Relaxed structures from a DFT study of the reaction SiH4(g) + Cl* → H* + SiH3Cl(g) (exchange with a surface group; the two bonds swap partners) at a surface Ge atom on Cl-covered Ge(111)

They can include metastable forms and reference structures, such as a clean host or a free molecule. Learned potentials proposed many of the starting structures, and made any amorphous part.

A slab (Cl9Ge72H13Si), relaxed in r2SCAN+rVV10 with the first 27 atoms held:
95
Lattice="12.0007 0 0 -6.0004 10.3929 0 0 0 32.5" pbc="T T F"
H 0 0 6
H 4 0 6
H 8.001 0 6
H -2 3.464 6
H 2 3.464 6
H 6 3.464 6
H -4 6.929 6
H 0 6.929 6
H 4 6.929 6
Ge 0 0 7.54
Ge 4 0 7.54
Ge 8.001 0 7.54
Ge -2 3.464 7.54
Ge 2 3.464 7.54
Ge 6 3.464 7.54
Ge -4 6.929 7.54
Ge 0 6.929 7.54
Ge 4 6.929 7.54
Ge 0 2.309 8.357
Ge 4 2.309 8.357
Ge 8.001 2.309 8.357
Ge -2 5.774 8.357
Ge 2 5.774 8.357
Ge 6 5.774 8.357
Ge -4 9.238 8.357
Ge 0 9.238 8.357
Ge 4 9.238 8.357
Ge 0.003 2.308 10.794
Ge 4.003 2.308 10.794
Ge 8.003 2.308 10.794
Ge -1.998 5.772 10.794
Ge 2.003 5.772 10.794
Ge 6.003 5.772 10.794
Ge -3.998 9.236 10.794
Ge 0.003 9.236 10.794
Ge 4.003 9.236 10.794
Ge 2.004 1.152 11.611
Ge 6.005 1.152 11.611
Ge 10.005 1.152 11.611
Ge 0.004 4.617 11.611
Ge 4.005 4.617 11.611
Ge 8.005 4.617 11.611
Ge -1.996 8.08 11.611
Ge 2.004 8.08 11.611
Ge 6.005 8.081 11.612
Ge 2.007 1.15 14.057
Ge 6.007 1.151 14.057
Ge 10.007 1.151 14.058
Ge 0.006 4.615 14.056
Ge 4.007 4.616 14.057
Ge 8.007 4.616 14.058
Ge -1.995 8.079 14.057
Ge 2.007 8.079 14.057
Ge 6.007 8.079 14.058
Ge -1.992 3.46 14.879
Ge 2.008 3.459 14.876
Ge 6.009 3.46 14.879
Ge -3.992 6.923 14.882
Ge 0.008 6.924 14.879
Ge 4.009 6.924 14.879
Ge -5.992 10.388 14.879
Ge -1.992 10.387 14.878
Ge 2.008 10.388 14.879
Ge -1.99 3.459 17.329
Ge 2.01 3.458 17.325
Ge 6.011 3.459 17.329
Ge -3.991 6.924 17.334
Ge 0.01 6.923 17.329
Ge 4.01 6.923 17.329
Ge -5.991 10.387 17.329
Ge -1.991 10.386 17.328
Ge 2.01 10.387 17.329
Ge 0.012 2.303 18.104
Ge 4.011 2.303 18.102
Ge 8.012 2.303 18.108
Ge -1.988 5.767 18.109
Ge 2.011 5.767 18.104
Ge 6.011 5.767 18.111
Ge -3.989 9.233 18.111
Ge 0.011 9.232 18.107
Ge 4.011 9.231 18.107
Cl 0.024 2.306 20.26
Cl 4.009 2.305 20.257
Cl 8.016 2.302 20.263
Cl -1.977 5.762 20.263
Cl 2.015 5.756 20.259
Cl 6.009 5.761 20.266
Cl -3.985 9.239 20.266
Cl 0.014 9.23 20.262
Cl 4.014 9.228 20.262
H 3.236 4.155 22.929
H 2.047 2.046 22.981
H 0.816 4.13 22.983
Si 2.044 3.45 23.457
H 2.078 3.469 24.939

A slab (Cl9Ge72H13Si), relaxed in r2SCAN+rVV10 with the first 27 atoms held:
95
Lattice="12.0007 0 0 -6.0004 10.3929 0 0 0 32.5" pbc="T T F"
H 0 0 6
H 4 0 6
H 8.001 0 6
H -2 3.464 6
H 2 3.464 6
H 6 3.464 6
H -4 6.929 6
H 0 6.929 6
H 4 6.929 6
Ge 0 0 7.54
Ge 4 0 7.54
Ge 8.001 0 7.54
Ge -2 3.464 7.54
Ge 2 3.464 7.54
Ge 6 3.464 7.54
Ge -4 6.929 7.54
Ge 0 6.929 7.54
Ge 4 6.929 7.54
Ge 0 2.309 8.357
Ge 4 2.309 8.357
Ge 8.001 2.309 8.357
Ge -2 5.774 8.357
Ge 2 5.774 8.357
Ge 6 5.774 8.357
Ge -4 9.238 8.357
Ge 0 9.238 8.357
Ge 4 9.238 8.357
Ge 0.002 2.309 10.794
Ge 4.003 2.309 10.794
Ge 8.003 2.309 10.794
Ge -1.998 5.773 10.795
Ge 2.003 5.773 10.794
Ge 6.003 5.773 10.794
Ge -3.997 9.238 10.794
Ge 0.002 9.238 10.795
Ge 4.003 9.237 10.794
Ge 2.004 1.153 11.611
Ge 6.004 1.153 11.612
Ge 10.005 1.153 11.611
Ge 0.004 4.618 11.611
Ge 4.005 4.618 11.611
Ge 8.004 4.618 11.612
Ge -1.996 8.082 11.612
Ge 2.004 8.082 11.612
Ge 6.006 8.082 11.611
Ge 2.007 1.153 14.056
Ge 6.006 1.153 14.058
Ge 10.007 1.153 14.057
Ge 0.006 4.617 14.057
Ge 4.008 4.617 14.057
Ge 8.006 4.617 14.059
Ge -1.994 8.081 14.059
Ge 2.007 8.082 14.057
Ge 6.009 8.08 14.057
Ge -1.992 3.462 14.878
Ge 2.009 3.462 14.876
Ge 6.009 3.461 14.882
Ge -3.991 6.925 14.883
Ge 0.008 6.926 14.878
Ge 4.01 6.926 14.877
Ge -5.992 10.389 14.877
Ge -1.993 10.391 14.881
Ge 2.008 10.391 14.879
Ge -1.992 3.461 17.328
Ge 2.009 3.46 17.325
Ge 6.009 3.461 17.333
Ge -3.99 6.924 17.335
Ge 0.01 6.926 17.328
Ge 4.012 6.926 17.326
Ge -5.99 10.388 17.327
Ge -1.991 10.389 17.331
Ge 2.009 10.39 17.329
Ge 0.01 2.305 18.1
Ge 4.009 2.305 18.109
Ge 8.012 2.305 18.11
Ge -1.986 5.769 18.111
Ge 2.013 5.77 18.1
Ge 6.01 5.769 18.112
Ge -3.99 9.234 18.11
Ge 0.011 9.234 18.107
Ge 4.011 9.234 18.105
Cl 0.021 2.309 20.255
Cl 4.005 2.309 20.264
Cl 8.021 2.305 20.265
Cl -1.964 5.761 20.267
Cl 2.026 5.772 20.255
Cl 6.006 5.766 20.267
Cl -3.987 9.233 20.265
Cl 0.015 9.234 20.262
Cl 4.018 9.236 20.26
H 0.216 4.549 22.801
H 1.824 2.741 22.9
H 2.54 5.018 23.304
Si 1.433 4.047 23.482
H 1.156 3.881 24.928
